Relaxed structures: Pnma Pd3B(010) on Pmc21 AlGaN2(100) [wurtzite (11-20)]

1 cell of Pd3B(010) on 1 of AlGaN2(100), with [001] along [001]; the film is strained by +4.9% and −0.7% in the plane and −1.9% along its normal. The learned potential PET-MAD placed the film on the substrate, for up to three pairs of terminations. DFT then relaxed up to 6 Å on each side of the interface, with the rest of the substrate held and the rest of the film rigid, and the same atoms of each slab alone.

The interface (12 Al, 8 B, 12 Ga, 24 N and 24 Pd atoms), relaxed in r2SCAN+rVV10:
80
Lattice="5.0877 0 0 0 5.4351 0 0 0 46.08" pbc="T T F"
N 0.616 0.947 6.756
N 3.158 4.485 6.756
Ga 2.424 0.736 6.936
Ga 4.968 4.695 6.936
Al 0.004 1.836 8.264
N 3.204 1.845 8.289
N 0.656 3.588 8.29
Al 2.545 3.597 8.263
Ga 2.541 0.906 9.889
N 0.579 0.953 9.866
N 3.122 4.481 9.865
Ga 5.083 4.528 9.89
N 3.194 1.85 11.439
Al 5.086 1.818 11.44
N 0.649 3.585 11.439
Al 2.541 3.617 11.44
N 0.58 0.944 13.008
Ga 2.542 0.915 13.008
N 3.124 4.491 13.008
Ga 5.086 4.52 13.008
Al 0 1.816 14.579
N 3.199 1.854 14.579
N 0.655 3.581 14.579
Al 2.544 3.619 14.579
N 0.58 0.944 16.15
Ga 2.542 0.915 16.15
N 3.124 4.491 16.15
Ga 5.086 4.52 16.15
Al 0 1.816 17.721
N 3.199 1.854 17.721
N 0.655 3.581 17.721
Al 2.544 3.619 17.721
N 0.584 0.938 19.29
Ga 2.541 0.911 19.28
N 3.126 4.492 19.293
Ga 5.084 4.518 19.29
N 3.198 1.85 20.839
Al 5.086 1.817 20.853
N 0.651 3.583 20.861
Al 2.542 3.615 20.863
N 0.6 0.923 22.427
Ga 2.541 0.902 22.402
N 3.13 4.505 22.436
Ga 5.081 4.522 22.442
N 3.252 1.92 23.84
Al 0.01 1.859 23.923
N 0.699 3.571 23.952
Al 2.542 3.625 24.006
Pd 3.279 1.077 25.744
Pd 4.599 3.968 25.691
Pd 0.729 1.472 26.759
Pd 2.013 4.176 26.828
B 2.675 2.261 27.321
B 0.02 5.041 27.354
Pd 3.495 0.591 28.348
Pd 4.264 3.32 28.313
Pd 1.697 2.525 29.306
Pd 0.969 5.236 29.307
B 2.326 0.984 30.677
Pd 4.364 1.813 30.678
B 0.329 3.701 30.677
Pd 3.378 4.53 30.677
Pd 1.707 2.526 32.021
Pd 0.948 5.243 32.021
Pd 3.49 0.595 33.065
Pd 4.251 3.313 33.064
Pd 0.834 1.31 34.407
B 2.874 2.14 34.407
Pd 1.817 4.026 34.407
B 4.865 4.857 34.407
Pd 3.494 0.574 35.763
Pd 4.245 3.293 35.764
Pd 1.706 2.516 36.724
Pd 0.948 5.234 36.726
B 0.341 3.633 38.05
B 2.309 0.916 38.051
Pd 4.306 1.78 38.201
Pd 3.432 4.497 38.202
Pd 1.692 2.514 39.343
Pd 0.953 5.231 39.346

The strained slab of Pnma Pd3B(010) alone (8 B and 24 Pd atoms), relaxed in r2SCAN+rVV10:
32
Lattice="5.0877 0 0 0 5.4351 0 0 0 26.88" pbc="T T F"
Pd 3.479 1.959 6.6
Pd 4.28 4.676 6.6
Pd 0.808 1.433 7.751
Pd 1.863 4.151 7.751
B 2.614 2.302 8.323
B 0.058 5.019 8.323
Pd 3.445 0.566 9.171
Pd 4.314 3.284 9.171
Pd 1.75 2.554 10.271
Pd 0.921 5.272 10.271
B 2.334 0.982 11.602
Pd 4.373 1.811 11.603
B 0.338 3.699 11.601
Pd 3.387 4.528 11.602
Pd 1.716 2.524 12.946
Pd 0.957 5.241 12.946
Pd 3.499 0.593 13.99
Pd 4.26 3.311 13.989
Pd 0.843 1.308 15.331
B 2.883 2.139 15.332
Pd 1.826 4.024 15.332
B 4.874 4.855 15.332
Pd 3.503 0.573 16.688
Pd 4.254 3.291 16.688
Pd 1.715 2.514 17.649
Pd 0.957 5.232 17.651
B 2.318 0.914 18.976
B 0.35 3.631 18.975
Pd 4.315 1.778 19.125
Pd 3.441 4.496 19.127
Pd 1.701 2.513 20.268
Pd 0.962 5.229 20.27

The interface (12 Al, 8 B, 12 Ga, 24 N and 24 Pd atoms), relaxed in r2SCAN+rVV10:
80
Lattice="5.0877 0 0 0 5.4351 0 0 0 46.08" pbc="T T F"
N 3.234 1.844 6.742
N 0.689 3.591 6.742
Al 4.994 1.993 6.953
Al 2.449 3.441 6.957
N 0.597 0.937 8.31
Ga 2.554 0.9 8.258
Ga 0.01 4.534 8.259
N 3.14 4.497 8.312
Al 0.003 1.819 9.9
N 3.195 1.841 9.876
N 0.65 3.593 9.876
Al 2.546 3.615 9.901
Ga 2.547 0.913 11.45
Ga 0.003 4.521 11.45
N 0.588 0.94 11.453
N 3.132 4.494 11.454
Al 0 1.816 13.018
N 3.199 1.854 13.018
N 0.655 3.581 13.018
Al 2.544 3.619 13.018
N 0.58 0.944 14.589
Ga 2.542 0.915 14.589
N 3.124 4.491 14.589
Ga 5.086 4.52 14.589
Al 0 1.816 16.16
N 3.199 1.854 16.16
N 0.655 3.581 16.16
Al 2.544 3.619 16.16
N 0.58 0.944 17.731
Ga 2.542 0.915 17.731
N 3.124 4.491 17.731
Ga 5.086 4.52 17.731
N 3.195 1.849 19.307
Al 5.086 1.816 19.301
N 0.651 3.584 19.306
Al 2.542 3.617 19.292
N 3.13 4.5 20.844
N 0.584 0.943 20.868
Ga 2.541 0.915 20.885
Ga 5.083 4.528 20.871
Al 0.002 1.82 22.444
N 0.679 3.566 22.446
Al 2.554 3.621 22.41
N 3.21 1.875 22.451
N 3.212 4.608 23.821
N 0.663 0.91 23.926
Ga 0.039 4.543 23.964
Ga 2.564 0.969 24.067
Pd 4.61 1.272 25.691
Pd 3.272 3.797 25.734
Pd 0.733 4.223 26.747
Pd 2.013 1.484 26.823
B 0.028 2.353 27.344
B 2.686 5.002 27.306
Pd 4.268 0.632 28.307
Pd 3.511 3.341 28.343
Pd 0.984 2.547 29.297
Pd 1.705 5.271 29.295
B 0.34 1.015 30.669
Pd 3.388 1.845 30.669
B 2.336 3.733 30.669
Pd 4.374 4.563 30.67
Pd 0.959 2.557 32.013
Pd 1.718 5.275 32.013
Pd 4.261 0.628 33.056
Pd 3.501 3.344 33.057
Pd 1.828 1.341 34.399
B 4.875 2.171 34.399
Pd 0.845 4.06 34.399
B 2.884 4.89 34.399
Pd 4.255 0.607 35.756
Pd 3.504 3.324 35.755
Pd 0.958 2.548 36.718
Pd 1.716 5.266 36.716
B 0.352 0.947 38.042
B 2.319 3.666 38.043
Pd 3.443 1.812 38.194
Pd 4.316 4.529 38.193
Pd 0.963 2.545 39.338
Pd 1.703 5.264 39.336
